Relaxed surfaces of Co2Ge3 (C2/c)

Miller indices refer to the conventional cell with roughly a = 10.7 Å, b = 5.0 Å, c = 6.7 Å, beta = 123.6°. A slab's termination, or an adsorbate's site, needn't be the most stable one. Unless it was free, the lattice is the bulk crystal's, which may come from another functional.

A (11-1) slab (12 Co and 18 Ge atoms, net moment 3.7 μB), relaxed in r2SCAN:
30
Lattice="5.887 0 0 -0.4252 6.2312 0 0 0 24.9463" pbc="T T F"
Ge 2.272 2.1 7.063
Ge 2.485 5.346 7.507
Co 3.848 3.559 7.774
Co 1.099 0.365 7.97
Ge 5.177 1.73 8.19
Ge 0.123 4.362 8.579
Co 4.279 5.834 9.106
Co 1.517 2.675 9.298
Ge 2.778 0.766 9.718
Ge 3.267 3.876 9.995
Ge 0.007 0.207 10.936
Ge 0.553 3.327 11.294
Co 1.776 1.363 11.749
Co 4.477 4.461 11.799
Ge 2.681 5.822 12.441
Ge 3.947 2.289 12.505
Co 2.151 3.65 13.147
Co 5.277 0.516 13.198
Ge 0.188 4.783 13.652
Ge 1.159 1.673 14.01
Ge 3.361 4.234 14.952
Ge 4.275 1.113 15.228
Co 5.111 5.435 15.648
Co 2.348 2.277 15.84
Ge 0.618 3.748 16.367
Ge 1.876 0.149 16.756
Co 0.067 1.515 16.977
Co 2.779 4.552 17.172
Ge 4.142 2.764 17.439
Ge 4.356 6.011 17.884

A (310) slab (20 Co and 30 Ge atoms, net moment 1.9 μB), relaxed in r2SCAN:
50
Lattice="6.5855 0 0 -2.9623 8.7443 0 0 0 26.5367" pbc="T T F"
Ge 0.309 0.309 7.745
Ge -0.641 2.737 7.92
Co 0.075 4.896 8.045
Ge 4.529 5.641 8.107
Ge 3.334 0.969 8.18
Ge 1.964 3.1 8.223
Ge 1.307 6.976 8.291
Co -0.822 7.695 8.313
Co 2.47 5.131 8.888
Co 3.358 7.396 9.313
Co 5.391 1.138 9.472
Ge 0.212 4.609 10.308
Ge 0.904 1.454 10.367
Co 3.01 0.574 10.537
Ge -1.087 7.321 10.565
Co 2.203 3.371 10.844
Ge 4.291 2.524 10.927
Ge 3.5 5.38 10.861
Ge 2.142 8.203 11.082
Co -0.248 2.859 11.864
Co -1.055 5.535 12.079
Ge 3.042 0.177 12.83
Ge 1.007 5.827 12.934
Ge 1.927 2.893 13.094
Co 3.076 4.938 13.107
Ge -0.278 1.088 13.381
Co 2.196 7.787 13.369
Ge -2.32 6.898 13.542
Ge 5.192 3.803 13.645
Co -0.258 7.19 14.397
Co 1.896 1.121 14.612
Ge 3.13 4.521 15.394
Ge 3.943 1.456 15.549
Co 6.031 0.609 15.632
Ge 1.772 7.344 15.615
Co 5.224 3.406 15.938
Ge -0.226 5.404 15.911
Ge 0.745 2.527 16.109
Ge -1.526 8.116 16.168
Co 2.843 2.843 17.004
Co 1.914 5.328 17.162
Co 2.802 7.594 17.587
Co -0.491 5.03 18.162
Ge 3.965 5.749 18.185
Ge 6.27 0.881 18.253
Ge 4.9 3.011 18.296
Ge 0.743 7.083 18.368
Co -1.389 7.829 18.43
Ge 2.29 1.244 18.556
Ge 1.339 3.672 18.731

A (51-3) slab (24 Co and 36 Ge atoms, net moment 1.2 μB), relaxed in r2SCAN:
60
Lattice="6.2457 0 0 2.5972 13.1563 0 0 0 24.4199" pbc="T T F"
Ge 6.437 6.331 7.188
Ge 2.599 8.379 7.43
Co 4.743 7.866 7.556
Ge 3.698 5.738 7.875
Ge 1.566 0.327 8.154
Ge 1.32 2.946 8.18
Ge 4.473 3.275 8.188
Co 5.787 1.385 8.551
Co 1.53 5.231 8.648
Co 7.05 8.029 8.668
Ge 4.635 10.068 8.656
Co 2.89 11.756 8.891
Ge 7.059 12.715 8.934
Co 3.154 1.615 9.043
Ge 7.849 9.993 9.562
Ge 5.058 7.386 9.779
Ge 6.032 4.69 10.147
Co 5.174 12.197 10.104
Ge 1.993 6.917 10.191
Co 3.848 5.497 10.36
Ge 2.394 3.676 10.592
Co 5.807 9.435 10.6
Ge 6.407 1.439 10.709
Co 4.608 2.875 10.688
Ge 3.268 0.965 11.32
Ge 3.151 11.666 11.251
Ge 3.985 8.901 11.931
Ge 6.28 11.299 11.87
Co 6.795 3.403 12.034
Co 8.12 9.868 12.042
Co 1.247 0.418 12.386
Co 2.519 7.11 12.377
Ge 4.359 5.679 12.55
Ge 6.654 8.077 12.489
Ge 4.773 2.856 13.1
Ge 1.242 5.312 13.169
Co 3.433 0.946 13.732
Ge 1.635 2.382 13.711
Ge 5.648 0.145 13.828
Co 4.832 7.542 13.82
Co 6.79 11.48 14.06
Ge 2.4 10.061 14.229
Co 5.465 4.78 14.316
Ge 4.607 12.287 14.272
Ge 5.581 9.591 14.641
Ge 2.79 6.985 14.858
Co 4.887 2.206 15.377
Ge 3.58 4.263 15.485
Co 1.503 5.221 15.529
Ge 6.004 6.909 15.764
Co 3.589 8.948 15.752
Co 2.863 11.746 15.772
Co 2.254 2.436 15.869
Ge 3.568 0.546 16.232
Ge 0.475 0.875 16.239
Ge 6.475 3.494 16.265
Ge 6.941 11.239 16.545
Co 5.895 9.111 16.864
Ge 1.794 8.599 16.99
Ge 4.202 10.646 17.232

A (100) slab (12 Co and 18 Ge atoms), relaxed in r2SCAN:
30
Lattice="5.029 0 0 0 6.5855 0 0 0 26.1478" pbc="T T F"
Ge 0.23 2.794 7.149
Ge 4.798 6.087 7.149
Co 1.168 0.99 8.179
Co 3.861 4.283 8.179
Ge 3.063 2.218 8.609
Ge 1.966 5.51 8.609
Co 3.799 0.191 9.237
Co 1.23 3.484 9.237
Ge 0.475 1.378 10.306
Ge 4.554 4.671 10.306
Ge 3.009 0.22 11.425
Ge 2.02 3.513 11.425
Co 1.309 1.412 12.493
Co 3.72 4.705 12.493
Ge 4.43 2.638 13.074
Ge 0.599 5.93 13.074
Co 3.72 0.571 13.654
Co 1.309 3.863 13.654
Ge 2.02 1.762 14.723
Ge 3.009 5.055 14.723
Ge 4.554 0.604 15.842
Ge 0.475 3.897 15.842
Co 1.23 1.792 16.911
Co 3.799 5.084 16.911
Ge 3.063 3.058 17.538
Ge 1.966 6.351 17.538
Co 3.861 0.992 17.969
Co 1.168 4.285 17.969
Ge 0.23 2.481 18.998
Ge 4.798 5.774 18.998

A (221) slab (24 Co and 36 Ge atoms, net moment 7.7 μB), relaxed in r2SCAN:
60
Lattice="5.887 0 0 -1.4074 13.3679 0 0 0 25.1369" pbc="T T F"
Ge 1.514 9.987 7.057
Ge 1.053 4.411 7.458
Ge 1.469 7.482 7.866
Ge 3.902 10.668 7.99
Ge 0.635 1.28 8.19
Co -0.335 5.973 8.339
Co -0.324 12.285 8.411
Co 2.359 2.856 8.464
Ge 4.847 8.121 8.836
Ge 3.679 4.721 8.943
Co 0.144 10.044 9.11
Ge 4.305 1.696 9.304
Co -0.107 3.511 9.346
Co 3.078 6.914 9.6
Ge 1.791 11.92 9.554
Co 2.309 0.698 9.849
Ge 2.187 9.147 9.849
Ge 0.934 5.746 10.18
Co 3.757 10.968 10.374
Ge -0.929 12.899 10.632
Ge 1.751 2.871 10.732
Co 2.785 4.845 11.214
Co -0.14 1.68 11.325
Ge -0.356 9.778 11.373
Ge 4.85 3.846 11.649
Ge 4.36 6.657 11.564
Ge 3.587 0.621 11.782
Co 3.358 8.714 11.845
Co 0.372 5.686 12.446
Ge 2.734 10.896 12.473
Ge 1.614 7.541 12.664
Co 3.975 12.75 12.691
Co 0.99 9.723 13.292
Ge 2.168 4.447 13.355
Ge 0.905 1.223 13.488
Ge -0.012 11.78 13.573
Co 0.009 3.389 13.812
Ge 4.704 8.659 13.764
Co 2.97 0.223 13.923
Ge 4.004 2.197 14.405
Ge 5.277 5.538 14.504
Co 0.59 7.469 14.763
Ge 3.413 12.69 14.957
Co 3.446 4.371 15.288
Ge 2.16 9.29 15.288
Co 1.269 11.522 15.537
Ge 2.556 6.516 15.583
Co -0.025 1.557 15.79
Ge 1.45 3.373 15.833
Co 4.204 8.392 16.027
Ge 2.076 0.348 16.194
Ge -0.499 10.316 16.301
Co 3.396 2.213 16.673
Co 4.672 6.151 16.726
Co -1.205 12.463 16.798
Ge 5.12 3.788 16.947
Ge 0.446 7.769 17.147
Ge 2.879 10.954 17.271
Ge 4.703 0.658 17.679
Ge 2.833 8.45 18.08

A (021) slab (20 Co and 30 Ge atoms, net moment 8.9 μB), relaxed in r2SCAN:
50
Lattice="6.2457 0 0 2.8261 10.264 0 0 0 25.3279" pbc="T T F"
Ge 4.723 5.005 7.912
Ge 1.317 1.692 8.013
Ge 2.205 5.902 8.039
Co 6.905 3.926 8.128
Co 4.111 7.333 8.086
Ge 3.168 9.476 8.072
Co 2.995 3.541 8.184
Ge 6.154 8.425 8.257
Ge 4.067 1.598 8.37
Co 6.359 6.235 9.102
Co 7.456 9.948 9.312
Ge 2.428 0.052 10.177
Co 1.668 2.405 10.322
Ge 3.693 3.622 10.387
Ge 6.779 4.392 10.427
Ge 4.467 6.952 10.355
Ge 7.686 7.708 10.354
Co 3.403 8.939 10.444
Ge 6.067 1.019 10.571
Co 3.915 1.379 11.425
Co 4.931 5.135 11.616
Ge 2.807 5.465 12.52
Ge 2.029 2.122 12.636
Co 8.304 7.828 12.619
Ge 4.1 9.023 12.641
Ge 5.143 2.913 12.687
Co 7.185 4.109 12.709
Ge 7.214 9.814 12.692
Ge 6.437 6.472 12.808
Co 4.313 6.802 13.712
Co 2.503 0.294 13.903
Ge 0.351 0.654 14.757
Co 5.84 2.997 14.884
Ge 2.465 7.544 14.9
Ge 5.551 8.315 14.941
Ge 1.557 4.228 14.974
Ge 4.776 4.985 14.973
Co 7.575 9.531 15.006
Ge 3.99 1.621 15.151
Co 1.787 1.989 16.016
Co 2.885 5.701 16.226
Ge 2.351 0.074 16.958
Ge 3.089 3.512 17.071
Co 6.249 8.395 17.144
Co 5.133 4.603 17.242
Co 2.339 8.01 17.2
Ge 6.076 2.46 17.256
Ge 7.039 6.035 17.288
Ge 7.926 10.244 17.315
Ge 4.521 6.932 17.416

A (010) slab (20 Co and 30 Ge atoms, net moment 1.2 μB), relaxed in r2SCAN:
50
Lattice="6.5855 0 0 0.6609 8.8451 0 0 0 25.5551" pbc="T T F"
Ge 4.116 1.686 7.27
Ge 6.423 7.159 7.27
Ge 1.977 4.423 7.609
Co 6.099 0.499 7.841
Co 4.441 8.346 7.841
Co 4.101 3.814 7.997
Co 6.438 5.031 7.997
Ge 1.646 0 8.325
Ge 6.327 2.744 8.27
Ge 4.212 6.101 8.27
Ge 2.908 2.74 9.655
Ge 1.046 6.105 9.655
Ge 4.939 0 9.75
Co 0.785 3.817 10.202
Co 3.168 5.028 10.202
Co 2.849 0.573 10.391
Co 1.105 8.272 10.391
Ge 5.27 4.423 10.808
Ge 0.691 1.643 10.971
Ge 3.263 7.202 10.971
Ge 4.024 1.634 12.096
Ge 1.977 4.423 12.138
Ge 6.515 7.211 12.096
Co 6.151 0.586 12.77
Co 4.057 3.836 12.785
Co 6.482 5.009 12.785
Co 4.388 8.259 12.77
Ge 1.646 0 13.417
Ge 6.185 2.789 13.459
Ge 4.354 6.056 13.459
Ge 2.933 2.779 14.584
Ge 1.021 6.066 14.584
Ge 4.939 0 14.747
Co 0.774 3.849 15.164
Co 3.179 4.996 15.164
Co 2.838 0.605 15.353
Co 1.116 8.24 15.353
Ge 5.27 4.423 15.805
Ge 0.715 1.682 15.901
Ge 3.238 7.163 15.901
Ge 1.977 4.423 17.23
Ge 3.881 1.678 17.285
Ge 6.658 7.167 17.285
Co 6.107 0.609 17.558
Co 4.432 8.237 17.558
Co 4.11 3.924 17.714
Co 6.429 4.921 17.714
Ge 1.646 0 17.947
Ge 6.093 2.736 18.285
Ge 4.446 6.109 18.285

A (31-3) slab (24 Co and 36 Ge atoms, net moment 5.3 μB), relaxed in r2SCAN:
60
Lattice="8.8697 0 0 4.1895 8.2272 0 0 0 24.7873" pbc="T T F"
Ge 7.287 1.271 6.949
Ge 8.812 4.162 7.246
Ge 10.355 7.18 7.21
Co 8.143 6.555 7.292
Ge 5.995 7.572 7.407
Co 9.506 1.648 7.452
Co 5.052 1.215 7.62
Ge 2.876 2.007 7.574
Ge 4.034 5.145 7.615
Co 12.614 7.466 7.63
Ge 7.078 5.264 9.005
Co 3.972 3.368 9.11
Ge 8.595 7.984 9.149
Ge 6.133 2.511 9.181
Co 8.307 3.302 9.379
Co 9.45 5.769 9.402
Ge 8.939 1.038 9.552
Ge 10.588 3.748 9.614
Co 4.994 6.063 9.553
Ge 11.575 6.662 9.691
Ge 3.024 1.784 11.087
Ge 4.581 4.508 11.09
Ge 6.15 7.194 11.166
Co 12.748 7.862 11.307
Co 8.313 7.965 11.379
Co 5.244 2.317 11.487
Co 9.68 2.332 11.48
Ge 7.451 3.077 11.618
Ge 9.013 5.712 11.61
Ge 6.378 0.294 11.768
Ge 11.852 6.307 13.02
Ge 9.217 0.889 13.177
Ge 1.91 3.524 13.169
Co 4.117 4.284 13.3
Co 8.551 4.269 13.307
Co 5.237 6.863 13.408
Co 9.672 6.966 13.48
Ge 7.399 7.634 13.621
Ge 4.78 2.093 13.698
Ge 6.336 4.817 13.701
Ge 10.844 8.166 15.096
Co 4.366 0.539 15.234
Ge 7.642 2.853 15.173
Ge 9.291 5.563 15.236
Co 8.78 0.832 15.385
Co 9.923 3.299 15.408
Ge 3.227 4.09 15.607
Ge 4.955 6.844 15.638
Co 5.388 3.233 15.677
Ge 2.282 1.337 15.783
Ge 5.327 1.456 17.172
Ge 6.484 4.594 17.213
Co 4.308 5.386 17.167
Co 9.806 7.362 17.158
Co 8.724 4.953 17.335
Ge 7.555 7.256 17.381
Co 1.218 0.046 17.495
Ge 9.418 2.439 17.541
Ge 12.065 7.648 17.577
Ge 10.944 5.33 17.838

A (111) slab (16 Co and 24 Ge atoms, net moment 2.9 μB), relaxed in r2SCAN:
40
Lattice="5.887 0 0 1.1658 8.2037 0 0 0 25.7301" pbc="T T F"
Ge 1.446 8.079 7.192
Ge 3.678 1.264 7.879
Co 4.85 3.217 8.022
Ge 6.424 4.99 7.992
Co 5.424 7.113 7.952
Ge 3.663 5.759 8.497
Ge 0.914 2.097 8.661
Co 3.176 8.131 8.79
Co 2.422 3.932 8.889
Ge 1.047 7.235 9.652
Ge 4.305 3.077 10.18
Co 2.216 2.011 10.7
Co 2.773 6.181 10.791
Ge 4.376 8.076 10.79
Ge 1.556 4.275 10.987
Ge 0.434 1.092 11.744
Ge 4.746 5.459 11.741
Co 6.329 7.361 11.884
Co 5.667 3.32 12.015
Ge 3.484 2.266 12.674
Ge 2.271 6.471 13.057
Co 5.975 5.417 13.715
Co 5.313 1.376 13.847
Ge 1.009 3.278 13.989
Ge 5.321 7.644 13.986
Ge 4.199 4.462 14.743
Ge 1.379 0.661 14.94
Co 2.982 2.556 14.939
Co 3.539 6.726 15.03
Ge 1.45 5.659 15.55
Ge 4.708 1.502 16.078
Co 3.333 4.805 16.841
Co 2.579 0.605 16.941
Ge 4.841 6.64 17.07
Ge 2.093 2.977 17.233
Ge 5.218 3.747 17.739
Co 0.905 5.519 17.708
Co 0.331 1.623 17.778
Ge 2.078 7.473 17.852
Ge 4.31 0.658 18.539

A (31-1) slab (16 Co and 24 Ge atoms, net moment 0.8 μB), relaxed in r2SCAN:
40
Lattice="6.2457 0 0 -1.7957 8.0892 0 0 0 24.9155" pbc="T T F"
Ge -0.65 7.378 7.117
Ge 3.056 1.658 7.16
Ge 4.204 4.487 7.435
Co -0.076 5.384 7.986
Co 2.279 3.592 8.139
Co 0.972 1.297 8.193
Co 1.305 7.777 8.386
Ge 5.245 0.38 8.976
Ge 2.009 5.754 8.986
Ge 0.133 3.223 9.099
Ge 3.309 2.822 9.966
Ge -1.191 5.593 9.972
Ge 1.727 0.19 10.143
Co 3.85 0.828 10.872
Co 3.002 4.937 10.915
Co 5.244 3.488 11.164
Co 4.276 7.426 11.151
Ge 1.102 4.062 11.922
Ge 5.778 1.468 12.033
Ge 2.203 6.8 12.055
Ge 2.668 1.116 12.861
Ge -0.906 6.447 12.883
Ge 3.769 3.854 12.993
Co 0.595 0.49 13.764
Co -0.373 4.428 13.752
Co 1.87 2.979 14
Co 1.022 7.087 14.044
Ge 3.145 7.726 14.772
Ge -0.183 2.323 14.943
Ge 1.563 5.094 14.949
Ge 4.738 4.692 15.817
Ge 2.862 2.162 15.93
Ge -0.374 7.535 15.939
Co 3.566 0.138 16.53
Co 3.9 6.618 16.722
Co 2.593 4.323 16.776
Co 4.948 2.531 16.93
Ge 0.668 3.428 17.481
Ge 5.522 0.537 17.799
Ge 1.816 6.257 17.756

A (011) slab (24 Co and 36 Ge atoms, net moment 0.7 μB), relaxed in r2SCAN:
60
Lattice="8.2861 0 0 3.5774 9.548 0 0 0 25.9881" pbc="T T F"
Ge 5.345 1.504 7.518
Ge 7.268 4.107 7.911
Ge 8.827 1.474 8.092
Co 6.924 0.153 8.543
Ge 3.073 2.404 8.527
Co 9.407 3.728 8.487
Co 2.4 0.136 8.651
Co 5.213 3.504 8.754
Ge 10.143 5.829 8.939
Ge 8.101 8.745 9.092
Ge 3.945 8.469 9.606
Ge 6.754 2.046 9.833
Ge 5.206 5.562 9.857
Co 3.252 4.255 10.137
Co 9.99 7.775 10.098
Co 5.969 7.677 10.267
Co 7.34 4.274 10.371
Ge 8.002 6.451 10.568
Ge 9.398 3.48 10.748
Ge 2.805 0.5 10.812
Ge 4.567 3.059 11.535
Ge 2.849 6.121 11.558
Co 7.907 8.484 11.733
Ge 9.917 9.532 11.699
Co 2.406 2.285 12.147
Co 6.626 2.256 12.123
Co 3.664 8.254 12.066
Ge 0.478 0.965 12.382
Ge 5.83 7.476 12.566
Ge 7.142 4.469 12.669
Ge 3.851 0.563 13.319
Ge 8.74 7.104 13.422
Ge 2.229 4.067 13.607
Co 8.587 2.747 13.841
Co 4.367 2.777 13.866
Co 2.62 6.326 13.922
Ge 4.653 5.049 14.289
Co 6.664 6.096 14.256
Ge 3.435 8.459 14.43
Ge 6.426 1.974 14.454
Ge 1.595 1.552 15.24
Ge 8.189 4.533 15.176
Ge 6.568 8.129 15.421
Co 3.653 0.759 15.617
Co 8.602 6.903 15.721
Co 7.741 0.778 15.851
Co 4.581 6.805 15.89
Ge 9.364 9.018 16.131
Ge 4.239 2.986 16.155
Ge 2.339 6.112 16.382
Ge 6.47 5.835 16.896
Ge 4.427 8.752 17.049
Co 5.78 1.528 17.234
Co 8.593 4.896 17.337
Co 4.069 4.88 17.445
Co 1.586 1.304 17.501
Ge 7.92 2.628 17.461
Ge 2.166 3.558 17.897
Ge 3.725 0.926 18.077
Ge 5.648 3.528 18.47
